Relaxed structures from a DFT study of S substituting for Ti at the coincidence interface of C54 TiSi2(001) with Ta-terminated WC-type TaN(0001)

They can include metastable forms and reference structures, such as a clean host or a free molecule. Learned potentials proposed many of the starting structures, and made any amorphous part.

A slab (N57SSi84Ta76Ti41), relaxed in r2SCAN with the first 59 atoms held:
259
Lattice="11.873 4.1324 0 2.3153 12.3972 0 0 0 34.83" pbc="T T F"
N 11.844 4.145 13.745
N 8.96 4.377 13.738
N 6.085 4.59 13.733
N 10.556 6.762 13.746
N 7.686 6.989 13.722
N 4.837 7.207 13.717
N 1.982 7.398 13.747
N 12.201 9.172 13.735
N 6.466 9.595 13.705
N 3.54 9.807 13.711
N 9.671 14.342 13.713
N 4.454 2.196 13.775
N 1.575 2.393 13.783
N 3.201 4.788 13.755
N 9.325 9.377 13.777
N 10.945 11.767 13.788
N 8.063 11.978 13.762
N 5.159 12.203 13.761
N 12.563 14.166 13.763
Ta 7.452 3.585 15.12
Ta 4.952 8.907 15.101
Ta 4.6 3.892 15.247
Ta 1.677 4.059 15.21
Ta 11.893 5.793 15.221
Ta 8.993 6.063 15.205
Ta 6.201 6.26 15.228
Ta 3.402 6.442 15.21
Ta 10.73 8.451 15.205
Ta 7.803 8.623 15.22
Ta 2.095 9.028 15.248
Ta 12.369 10.837 15.216
Ta 6.556 11.261 15.179
Ta 3.634 11.432 15.209
Ta 11.091 13.462 15.218
Ta 8.157 13.649 15.183
Ta 2.965 1.464 15.34
Ta 9.436 11.041 15.331
Ta 12.641 15.888 15.252
Si 10.111 5.504 17.448
Si 2.297 7.098 17.423
Si 11.968 9.564 17.449
Si 7.32 9.838 17.435
Si 5.025 10.939 17.399
Si 9.688 13.972 17.405
Si 5.088 2.686 17.46
Si 5.08 5.472 17.479
Si 7.348 7.04 17.46
Si 12.4 7.008 17.458
Ti 7.539 4.386 17.619
Ti 4.884 8.118 17.614
Si 2.646 9.87 17.597
Si 12.076 15.005 17.581
Ti 2.792 4.176 17.679
Ti 9.619 8.371 17.657
Ti 11.904 12.332 17.666
Ti 2.766 12.532 17.655
Ti 7.364 12.45 17.655
Si 2.771 1.491 17.88
Si 9.625 11.016 17.877
S 9.678 14.375 4.721
Ta 2.96 1.461 6.516
Ta 7.475 3.694 6.482
Ta 4.572 3.87 6.514
Ta 1.713 4.069 6.508
Ta 11.956 5.818 6.508
Ta 9.086 6.053 6.51
Ta 6.21 6.264 6.508
Ta 3.335 6.464 6.506
Ta 10.705 8.438 6.507
Ta 7.819 8.661 6.505
Ta 4.939 8.864 6.498
Ta 2.065 9.07 6.512
Ta 12.329 10.812 6.514
Ta 9.435 11.021 6.516
Ta 6.542 11.258 6.513
Ta 3.663 11.467 6.508
Ta 11.093 13.399 6.486
Ta 8.123 13.627 6.487
Ta 12.683 15.831 6.512
N 9.669 14.372 7.934
N 4.462 2.192 7.984
N 1.586 2.409 7.986
N 11.84 4.149 7.981
N 8.973 4.377 7.978
N 6.084 4.592 7.978
N 3.213 4.796 7.981
N 10.586 6.768 7.982
N 7.705 6.987 7.979
N 4.824 7.197 7.978
N 1.948 7.408 7.984
N 12.204 9.149 7.985
N 9.322 9.382 7.981
N 6.437 9.592 7.979
N 3.557 9.805 7.98
N 10.94 11.755 7.984
N 8.049 11.976 7.983
N 5.165 12.198 7.986
N 12.557 14.153 7.981
Ta 2.969 1.467 9.414
Ta 7.468 3.642 9.386
Ta 4.589 3.856 9.404
Ta 1.708 4.074 9.409
Ta 11.962 5.819 9.408
Ta 9.083 6.039 9.402
Ta 6.206 6.254 9.398
Ta 3.326 6.467 9.402
Ta 10.701 8.431 9.406
Ta 7.821 8.651 9.401
Ta 4.939 8.864 9.394
Ta 2.057 9.078 9.404
Ta 12.319 10.819 9.409
Ta 9.437 11.043 9.409
Ta 6.552 11.26 9.405
Ta 3.669 11.473 9.404
Ta 11.05 13.429 9.394
Ta 8.168 13.648 9.394
Ta 12.661 15.822 9.402
N 4.824 7.195 10.847
N 6.442 9.593 10.848
N 9.668 14.369 10.846
N 4.467 2.19 10.866
N 1.589 2.408 10.87
N 11.844 4.151 10.86
N 8.967 4.367 10.85
N 6.086 4.583 10.851
N 3.206 4.797 10.86
N 10.582 6.763 10.86
N 7.703 6.982 10.853
N 1.945 7.411 10.86
N 12.201 9.153 10.863
N 9.323 9.378 10.861
N 3.554 9.807 10.851
N 10.935 11.763 10.863
N 8.057 11.982 10.86
N 5.169 12.204 10.865
N 12.549 14.154 10.858
Ta 2.965 1.468 12.335
Ta 7.467 3.639 12.288
Ta 4.584 3.855 12.313
Ta 1.704 4.075 12.317
Ta 11.956 5.819 12.316
Ta 9.081 6.037 12.303
Ta 6.201 6.252 12.295
Ta 3.327 6.464 12.305
Ta 10.699 8.434 12.313
Ta 7.825 8.655 12.301
Ta 4.942 8.866 12.283
Ta 2.058 9.081 12.309
Ta 12.321 10.821 12.314
Ta 9.443 11.04 12.331
Ta 6.557 11.261 12.304
Ta 3.669 11.477 12.305
Ta 11.053 13.425 12.308
Ta 8.168 13.644 12.304
Ta 12.661 15.82 12.311
Ti 3.791 6.248 19.62
Ti 8.611 6.254 19.616
Si 8.683 3.511 19.708
Si 6.18 4.838 19.691
Si 10.969 4.836 19.717
Si 1.407 4.874 19.688
Si 10.996 7.624 19.674
Si 6.227 7.657 19.69
Si 3.729 8.992 19.703
Ti 6.158 10.381 19.698
Si 13.295 11.812 19.72
Ti 8.563 14.52 19.718
Ti 1.458 2.143 19.799
Si 3.916 3.471 19.784
Si 8.493 9.03 19.771
Ti 10.948 10.363 19.798
Si 3.855 11.779 19.79
Si 8.54 11.804 19.836
Si 6.192 13.106 19.834
Si 10.863 13.129 19.812
Ti 13.299 14.52 19.775
Si 3.802 4.87 21.846
Si 8.543 4.876 21.828
Ti 6.202 6.247 21.834
Ti 1.43 6.254 21.845
Si 3.84 7.626 21.819
Si 8.608 7.625 21.827
Si 6.13 8.974 21.842
Si 1.454 0.72 21.897
Ti 3.866 2.116 21.924
Si 1.507 3.544 21.889
Si 6.277 3.527 21.891
Ti 10.977 6.247 21.853
Si 10.907 8.954 21.88
Ti 3.787 10.367 21.876
Ti 8.542 10.377 21.914
Si 6.208 11.745 21.907
Si 10.934 11.787 21.907
Si 13.262 13.126 21.879
Si 8.505 13.151 21.942
Ti 10.911 14.551 21.895
Si 13.321 15.914 21.886
Si 4.982 6.94 23.944
Si 0.307 1.435 24.016
Si 2.615 2.789 23.994
Ti 4.998 4.16 24.028
Ti 9.756 4.184 23.992
Si 2.661 5.581 23.963
Si 7.408 5.562 23.997
Si 9.726 6.916 23.954
Ti 2.627 8.318 23.984
Ti 7.382 8.315 23.972
Ti 12.138 8.31 24.009
Si 5.034 9.715 23.964
Si 9.789 9.687 23.985
Si 2.572 11.072 24.013
Si 7.351 11.078 24.049
Si 12.102 11.051 23.982
Ti 4.994 12.456 24.017
Si 12.128 13.844 23.982
Si 7.337 2.781 24.062
Ti 9.753 12.481 24.063
Si 7.41 13.863 24.094
Si 2.653 1.475 26.118
Ti 2.633 4.189 26.088
Si 4.947 5.622 26.086
Si 9.761 5.583 26.098
Si 2.568 6.934 26.126
Si 7.301 6.94 26.115
Si 12.086 6.932 26.149
Ti 4.998 8.339 26.083
Ti 9.754 8.284 26.097
Si 2.667 9.694 26.134
Si 7.448 9.684 26.133
Si 12.185 9.704 26.145
Si 4.997 11.046 26.114
Si 9.814 11.009 26.116
Ti 12.119 12.451 26.091
Si 12.11 15.167 26.096
Ti 7.404 4.216 26.218
Ti 2.6 12.448 26.201
Ti 7.353 12.423 26.247
Si 5.103 2.792 26.368
Si 9.654 13.859 26.383
Si 8.827 3.387 28.214
Si 5.929 5.024 28.183
Si 10.778 5.008 28.243
Ti 8.457 6.183 28.214
Ti 6.287 10.435 28.227
Si 8.816 11.582 28.21
Si 13.311 11.842 28.247
Si 5.906 13.223 28.239
Ti 13.366 14.561 28.243
Ti 1.386 2.079 28.259
Si 3.71 3.575 28.334
Si 1.456 4.791 28.257
Ti 3.75 6.298 28.285
Si 10.904 7.645 28.295
Si 6.157 7.718 28.281
Si 8.586 8.902 28.294
Si 3.851 8.979 28.283
Ti 11.011 10.335 28.303
Si 3.963 11.617 28.256
Si 11.043 13.057 28.34

A slab (N57SSi84Ta76Ti41), relaxed in r2SCAN with the first 59 atoms held:
259
Lattice="11.873 4.1324 0 2.3153 12.3972 0 0 0 34.83" pbc="T T F"
N 11.844 4.145 13.745
N 8.96 4.377 13.738
N 6.085 4.59 13.733
N 10.556 6.762 13.746
N 7.686 6.989 13.722
N 4.837 7.207 13.717
N 1.982 7.398 13.747
N 12.201 9.172 13.735
N 6.466 9.595 13.705
N 3.54 9.807 13.711
N 9.671 14.342 13.713
N 4.454 2.196 13.775
N 1.575 2.393 13.783
N 3.201 4.788 13.755
N 9.325 9.377 13.777
N 10.945 11.767 13.788
N 8.063 11.978 13.762
N 5.159 12.203 13.761
N 12.563 14.166 13.763
Ta 7.452 3.585 15.12
Ta 4.952 8.907 15.101
Ta 4.6 3.892 15.247
Ta 1.677 4.059 15.21
Ta 11.893 5.793 15.221
Ta 8.993 6.063 15.205
Ta 6.201 6.26 15.228
Ta 3.402 6.442 15.21
Ta 10.73 8.451 15.205
Ta 7.803 8.623 15.22
Ta 2.095 9.028 15.248
Ta 12.369 10.837 15.216
Ta 6.556 11.261 15.179
Ta 3.634 11.432 15.209
Ta 11.091 13.462 15.218
Ta 8.157 13.649 15.183
Ta 2.965 1.464 15.34
Ta 9.436 11.041 15.331
Ta 12.641 15.888 15.252
Si 10.111 5.504 17.448
Si 2.297 7.098 17.423
Si 11.968 9.564 17.449
Si 7.32 9.838 17.435
Si 5.025 10.939 17.399
Si 9.688 13.972 17.405
Si 5.088 2.686 17.46
Si 5.08 5.472 17.479
Si 7.348 7.04 17.46
Si 12.4 7.008 17.458
Ti 7.539 4.386 17.619
Ti 4.884 8.118 17.614
Si 2.646 9.87 17.597
Si 12.076 15.005 17.581
Ti 2.792 4.176 17.679
Ti 9.619 8.371 17.657
Ti 11.904 12.332 17.666
Ti 2.766 12.532 17.655
Ti 7.364 12.45 17.655
Si 2.771 1.491 17.88
Si 9.625 11.016 17.877
Ta 2.973 1.469 6.51
Ta 7.47 3.642 6.503
Ta 4.588 3.86 6.507
Ta 1.707 4.078 6.51
Ta 11.966 5.819 6.509
Ta 9.086 6.036 6.504
Ta 6.204 6.253 6.501
Ta 3.323 6.47 6.504
Ta 10.701 8.429 6.508
Ta 7.821 8.647 6.503
Ta 4.939 8.864 6.5
Ta 2.058 9.081 6.504
Ta 12.316 10.82 6.508
Ta 9.436 11.039 6.509
Ta 6.555 11.258 6.506
Ta 3.674 11.475 6.505
Ta 11.05 13.43 6.507
Ta 8.169 13.648 6.508
Ta 12.666 15.823 6.506
N 4.471 2.192 7.983
N 1.591 2.411 7.985
N 11.849 4.152 7.981
N 8.969 4.368 7.977
N 6.086 4.585 7.976
N 3.206 4.802 7.981
N 10.585 6.762 7.981
N 7.704 6.979 7.975
N 4.822 7.195 7.974
N 1.941 7.413 7.979
N 12.2 9.153 7.983
N 9.32 9.373 7.981
N 6.439 9.59 7.975
N 3.556 9.807 7.976
N 10.934 11.763 7.983
N 8.055 11.981 7.982
N 5.172 12.2 7.981
N 12.549 14.155 7.979
N 9.668 14.371 7.98
Ta 2.971 1.469 9.411
Ta 7.468 3.642 9.397
Ta 4.586 3.859 9.404
Ta 1.707 4.077 9.408
Ta 11.964 5.819 9.407
Ta 9.084 6.036 9.399
Ta 6.204 6.253 9.395
Ta 3.322 6.469 9.399
Ta 10.7 8.429 9.405
Ta 7.821 8.647 9.398
Ta 4.939 8.864 9.392
Ta 2.058 9.08 9.4
Ta 12.316 10.82 9.406
Ta 9.436 11.039 9.409
Ta 6.554 11.258 9.401
Ta 3.672 11.475 9.401
Ta 11.05 13.429 9.404
Ta 8.168 13.647 9.404
Ta 12.665 15.823 9.402
N 4.823 7.195 10.845
N 6.442 9.592 10.847
N 3.555 9.808 10.849
N 4.466 2.191 10.867
N 1.59 2.409 10.869
N 11.846 4.152 10.86
N 8.968 4.368 10.852
N 6.084 4.584 10.852
N 3.205 4.799 10.859
N 10.582 6.762 10.859
N 7.703 6.98 10.851
N 1.944 7.412 10.858
N 12.2 9.154 10.862
N 9.322 9.376 10.861
N 10.935 11.761 10.864
N 8.057 11.98 10.861
N 5.171 12.204 10.863
N 12.551 14.155 10.859
N 9.668 14.368 10.854
Ta 2.965 1.468 12.334
Ta 7.467 3.639 12.291
Ta 4.583 3.855 12.313
Ta 1.704 4.075 12.317
Ta 11.957 5.819 12.316
Ta 9.082 6.037 12.302
Ta 6.2 6.252 12.294
Ta 3.327 6.464 12.304
Ta 10.699 8.433 12.312
Ta 7.825 8.654 12.299
Ta 4.942 8.866 12.281
Ta 2.059 9.081 12.308
Ta 12.321 10.821 12.314
Ta 9.443 11.039 12.332
Ta 6.557 11.261 12.303
Ta 3.67 11.477 12.304
Ta 11.054 13.424 12.311
Ta 8.168 13.643 12.307
Ta 12.662 15.821 12.311
Ti 3.794 6.256 19.616
Ti 8.615 6.251 19.618
Si 8.687 3.506 19.713
Si 6.186 4.845 19.686
Si 10.967 4.828 19.727
Si 1.408 4.88 19.693
Si 10.998 7.625 19.68
Si 6.229 7.658 19.69
Si 3.724 8.993 19.707
Ti 6.155 10.378 19.692
Si 13.3 11.813 19.729
Ti 8.564 14.52 19.714
Ti 1.459 2.145 19.799
Si 3.914 3.478 19.772
Si 8.492 9.028 19.768
Ti 10.946 10.36 19.804
Si 3.854 11.778 19.789
Si 8.532 11.793 19.83
Si 6.195 13.105 19.826
Si 10.867 13.122 19.817
Ti 13.299 14.518 19.784
Si 3.796 4.885 21.824
Si 8.567 4.869 21.841
Ti 6.202 6.25 21.831
Si 3.832 7.635 21.834
Si 8.611 7.623 21.828
Si 6.125 8.975 21.838
Si 1.447 0.722 21.891
Ti 3.861 2.127 21.898
Si 1.499 3.546 21.885
Si 6.282 3.528 21.861
Ti 1.423 6.257 21.865
Ti 10.973 6.251 21.862
Si 10.895 8.959 21.898
Ti 3.783 10.368 21.88
Ti 8.547 10.37 21.909
Si 6.193 11.745 21.888
Si 10.951 11.78 21.919
Si 8.528 13.146 21.913
Si 13.259 13.122 21.911
Ti 10.928 14.538 21.903
Si 13.326 15.91 21.914
Si 4.976 6.93 23.947
Si 0.299 1.425 24.009
Si 2.609 2.784 23.981
Si 7.374 2.801 24.017
Ti 5.016 4.193 23.977
Ti 9.765 4.163 24.04
Si 2.657 5.566 23.957
Si 7.43 5.572 23.971
Si 9.735 6.951 23.98
Ti 2.639 8.34 24.031
Ti 7.375 8.316 23.96
Ti 12.146 8.318 24.01
Si 5.012 9.699 23.972
Si 9.803 9.718 24.028
Si 2.555 11.042 24.044
Si 7.332 11.068 23.99
Si 12.096 11.059 24.037
Ti 4.977 12.442 24.004
Si 7.391 13.854 24.004
Ti 9.742 12.463 24.053
Si 12.163 13.842 24.053
Si 2.714 1.431 26.126
Si 4.986 2.801 26.124
Ti 2.652 4.167 26.091
Si 5.061 5.588 26.106
Si 9.764 5.601 26.108
Si 2.66 6.9 26.093
Si 7.339 6.942 26.096
Si 12.147 6.922 26.126
Ti 4.978 8.309 26.094
Si 7.364 9.718 26.087
Si 4.957 11.019 26.089
Ti 7.347 12.453 26.109
Ti 7.413 4.208 26.153
Ti 9.768 8.329 26.172
Si 12.189 9.685 26.151
Si 9.655 11.058 26.192
Ti 12.059 12.402 26.219
Ti 2.624 12.482 26.196
Si 9.782 13.903 26.192
Si 2.497 9.738 26.339
Si 12.178 15.137 26.292
Ti 1.479 2.043 28.243
Si 3.828 3.521 28.25
Si 6.137 4.943 28.22
Si 10.856 5.224 28.247
Ti 8.579 6.39 28.231
Si 1.652 7.479 28.189
Si 6.255 7.662 28.198
Si 8.432 9.136 28.205
Ti 10.977 10.353 28.241
Si 4.012 11.693 28.2
Ti 6.138 2.159 28.291
Si 8.851 3.792 28.254
Si 1.531 4.804 28.311
Ti 3.868 6.242 28.267
Si 11.175 7.684 28.283
Si 3.791 8.977 28.286
Ti 6.164 10.379 28.256
Si 10.51 12.883 28.322
Si 6.156 13.124 28.254
Si 8.387 11.782 28.381
S 10.56 14.623 29.705

A slab (N57SSi84Ta76Ti41), relaxed in r2SCAN with the first 59 atoms held:
259
Lattice="11.873 4.1324 0 2.3153 12.3972 0 0 0 34.83" pbc="T T F"
N 11.844 4.145 13.745
N 8.96 4.377 13.738
N 6.085 4.59 13.733
N 10.556 6.762 13.746
N 7.686 6.989 13.722
N 4.837 7.207 13.717
N 1.982 7.398 13.747
N 12.201 9.172 13.735
N 6.466 9.595 13.705
N 3.54 9.807 13.711
N 9.671 14.342 13.713
N 4.454 2.196 13.775
N 1.575 2.393 13.783
N 3.201 4.788 13.755
N 9.325 9.377 13.777
N 10.945 11.767 13.788
N 8.063 11.978 13.762
N 5.159 12.203 13.761
N 12.563 14.166 13.763
Ta 7.452 3.585 15.12
Ta 4.952 8.907 15.101
Ta 4.6 3.892 15.247
Ta 1.677 4.059 15.21
Ta 11.893 5.793 15.221
Ta 8.993 6.063 15.205
Ta 6.201 6.26 15.228
Ta 3.402 6.442 15.21
Ta 10.73 8.451 15.205
Ta 7.803 8.623 15.22
Ta 2.095 9.028 15.248
Ta 12.369 10.837 15.216
Ta 6.556 11.261 15.179
Ta 3.634 11.432 15.209
Ta 11.091 13.462 15.218
Ta 8.157 13.649 15.183
Ta 2.965 1.464 15.34
Ta 9.436 11.041 15.331
Ta 12.641 15.888 15.252
Si 10.111 5.504 17.448
Si 2.297 7.098 17.423
Si 11.968 9.564 17.449
Si 7.32 9.838 17.435
Si 5.025 10.939 17.399
Si 9.688 13.972 17.405
Si 5.088 2.686 17.46
Si 5.08 5.472 17.479
Si 7.348 7.04 17.46
Si 12.4 7.008 17.458
Ti 7.539 4.386 17.619
Ti 4.884 8.118 17.614
Si 2.646 9.87 17.597
Si 12.076 15.005 17.581
Ti 2.792 4.176 17.679
Ti 9.619 8.371 17.657
Ti 11.904 12.332 17.666
Ti 2.766 12.532 17.655
Ti 7.364 12.45 17.655
Si 2.771 1.491 17.88
Si 9.625 11.016 17.877
Ta 2.973 1.469 6.51
Ta 7.469 3.642 6.503
Ta 4.588 3.86 6.507
Ta 1.707 4.078 6.51
Ta 11.966 5.819 6.509
Ta 9.086 6.036 6.504
Ta 6.204 6.253 6.501
Ta 3.323 6.47 6.504
Ta 10.701 8.429 6.508
Ta 7.821 8.647 6.503
Ta 4.939 8.864 6.5
Ta 2.058 9.081 6.504
Ta 12.316 10.82 6.508
Ta 9.436 11.039 6.509
Ta 6.555 11.258 6.506
Ta 3.674 11.475 6.505
Ta 11.05 13.43 6.507
Ta 8.169 13.648 6.508
Ta 12.666 15.823 6.506
N 4.471 2.192 7.983
N 1.591 2.411 7.985
N 11.849 4.152 7.981
N 8.969 4.368 7.977
N 6.086 4.585 7.977
N 3.206 4.802 7.981
N 10.585 6.762 7.981
N 7.704 6.979 7.975
N 4.822 7.195 7.974
N 1.941 7.413 7.979
N 12.2 9.153 7.983
N 9.32 9.373 7.981
N 6.439 9.59 7.975
N 3.556 9.807 7.976
N 10.934 11.763 7.983
N 8.055 11.981 7.982
N 5.172 12.2 7.981
N 12.549 14.155 7.98
N 9.668 14.371 7.98
Ta 2.971 1.469 9.411
Ta 7.468 3.642 9.397
Ta 4.586 3.859 9.404
Ta 1.706 4.077 9.408
Ta 11.964 5.819 9.407
Ta 9.084 6.036 9.399
Ta 6.204 6.253 9.395
Ta 3.322 6.469 9.399
Ta 10.7 8.429 9.405
Ta 7.821 8.647 9.398
Ta 4.939 8.864 9.392
Ta 2.057 9.08 9.4
Ta 12.316 10.82 9.406
Ta 9.436 11.039 9.409
Ta 6.554 11.258 9.401
Ta 3.672 11.475 9.402
Ta 11.05 13.429 9.404
Ta 8.168 13.647 9.404
Ta 12.665 15.823 9.402
N 4.823 7.195 10.845
N 6.442 9.592 10.847
N 3.555 9.808 10.849
N 4.466 2.191 10.867
N 1.59 2.409 10.869
N 11.846 4.152 10.86
N 8.968 4.368 10.852
N 6.084 4.584 10.852
N 3.205 4.799 10.859
N 10.582 6.762 10.859
N 7.703 6.98 10.851
N 1.944 7.412 10.858
N 12.2 9.154 10.862
N 9.322 9.376 10.861
N 10.935 11.762 10.865
N 8.057 11.98 10.861
N 5.171 12.204 10.863
N 12.551 14.155 10.86
N 9.668 14.368 10.855
Ta 2.965 1.468 12.335
Ta 7.466 3.639 12.291
Ta 4.583 3.855 12.313
Ta 1.704 4.075 12.317
Ta 11.957 5.819 12.316
Ta 9.082 6.037 12.303
Ta 6.2 6.252 12.294
Ta 3.327 6.464 12.304
Ta 10.699 8.433 12.312
Ta 7.825 8.654 12.299
Ta 4.942 8.866 12.281
Ta 2.059 9.081 12.308
Ta 12.321 10.821 12.314
Ta 9.443 11.039 12.332
Ta 6.557 11.261 12.303
Ta 3.67 11.477 12.304
Ta 11.054 13.424 12.311
Ta 8.168 13.643 12.307
Ta 12.662 15.821 12.311
Ti 3.793 6.251 19.609
Ti 8.613 6.256 19.618
Si 8.681 3.503 19.714
Si 6.183 4.841 19.689
Si 10.97 4.837 19.718
Si 1.405 4.878 19.689
Si 10.998 7.63 19.681
Si 6.23 7.655 19.691
Si 3.725 8.993 19.698
Ti 6.157 10.375 19.694
Si 13.294 11.808 19.724
Ti 8.56 14.519 19.719
Ti 1.455 2.145 19.793
Si 3.913 3.473 19.775
Si 8.485 9.03 19.779
Ti 10.945 10.356 19.807
Si 3.854 11.772 19.782
Si 8.535 11.786 19.838
Si 6.191 13.1 19.831
Si 10.861 13.127 19.814
Ti 13.297 14.518 19.774
Si 3.789 4.88 21.823
Si 8.543 4.87 21.821
Ti 6.203 6.246 21.833
Si 3.844 7.628 21.809
Si 8.618 7.633 21.83
Si 1.452 0.717 21.876
Ti 3.859 2.118 21.908
Si 1.497 3.547 21.879
Si 6.272 3.529 21.874
Ti 1.422 6.259 21.858
Ti 10.961 6.253 21.856
Si 6.127 8.97 21.852
Si 10.895 8.956 21.909
Ti 3.791 10.361 21.871
Ti 8.551 10.368 21.94
Si 6.206 11.735 21.9
Si 10.949 11.779 21.912
Si 8.51 13.148 21.923
Si 13.255 13.128 21.882
Ti 10.914 14.544 21.914
Si 13.321 15.91 21.886
Si 2.662 5.591 23.947
Si 0.313 1.436 23.982
Si 2.605 2.78 23.972
Ti 4.996 4.191 23.986
Ti 9.757 4.186 23.979
Si 7.436 5.557 24
Si 4.965 6.934 23.952
Si 9.714 6.946 24.015
Ti 2.637 8.322 23.97
Ti 7.393 8.319 23.97
Ti 12.154 8.312 24.019
Si 5.031 9.71 23.985
Si 2.571 11.053 23.991
Si 12.098 11.067 24.035
Ti 4.969 12.436 23.995
Ti 9.733 12.45 24.026
Si 12.123 13.818 24.043
Si 7.363 2.809 24.063
Si 9.796 9.693 24.076
Si 7.347 11.075 24.067
Si 7.373 13.827 24.053
Si 10.075 5.576 26.028
Si 7.074 6.925 26.017
Si 2.686 1.433 26.116
Si 4.946 2.829 26.129
Ti 2.638 4.189 26.051
Si 5.034 5.586 26.136
Si 2.592 6.94 26.095
Ti 4.972 8.312 26.135
Si 2.662 9.673 26.134
Si 7.252 9.667 26.102
Si 12.202 9.685 26.136
Si 4.927 11.083 26.146
Si 9.858 11.076 26.132
Ti 2.617 12.446 26.148
Si 9.607 13.829 26.128
Si 12.21 15.221 26.096
Ti 7.344 4.201 26.234
Si 12.121 6.913 26.164
Ti 9.811 8.302 26.249
Ti 12.091 12.466 26.24
Ti 7.374 12.433 26.256
S 8.571 6.253 27.505
Si 8.609 10.198 27.968
Si 10.854 14.709 27.97
Ti 3.79 6.271 28.249
Ti 1.488 2.096 28.272
Ti 6.065 2.155 28.265
Si 3.69 3.52 28.295
Si 5.749 4.706 28.339
Si 1.581 4.858 28.293
Si 1.668 7.674 28.266
Si 3.739 9.017 28.331
Ti 11.083 10.344 28.273
Ti 6.094 10.375 28.278
Si 3.853 11.738 28.344
Si 5.92 13.081 28.281
Ti 13.369 14.516 28.27
Si 11.398 7.795 28.365
Si 11.4 4.596 28.68
Si 5.751 7.894 28.668
Si 7.9 12.178 29.071
Si 11.566 12.718 29.059
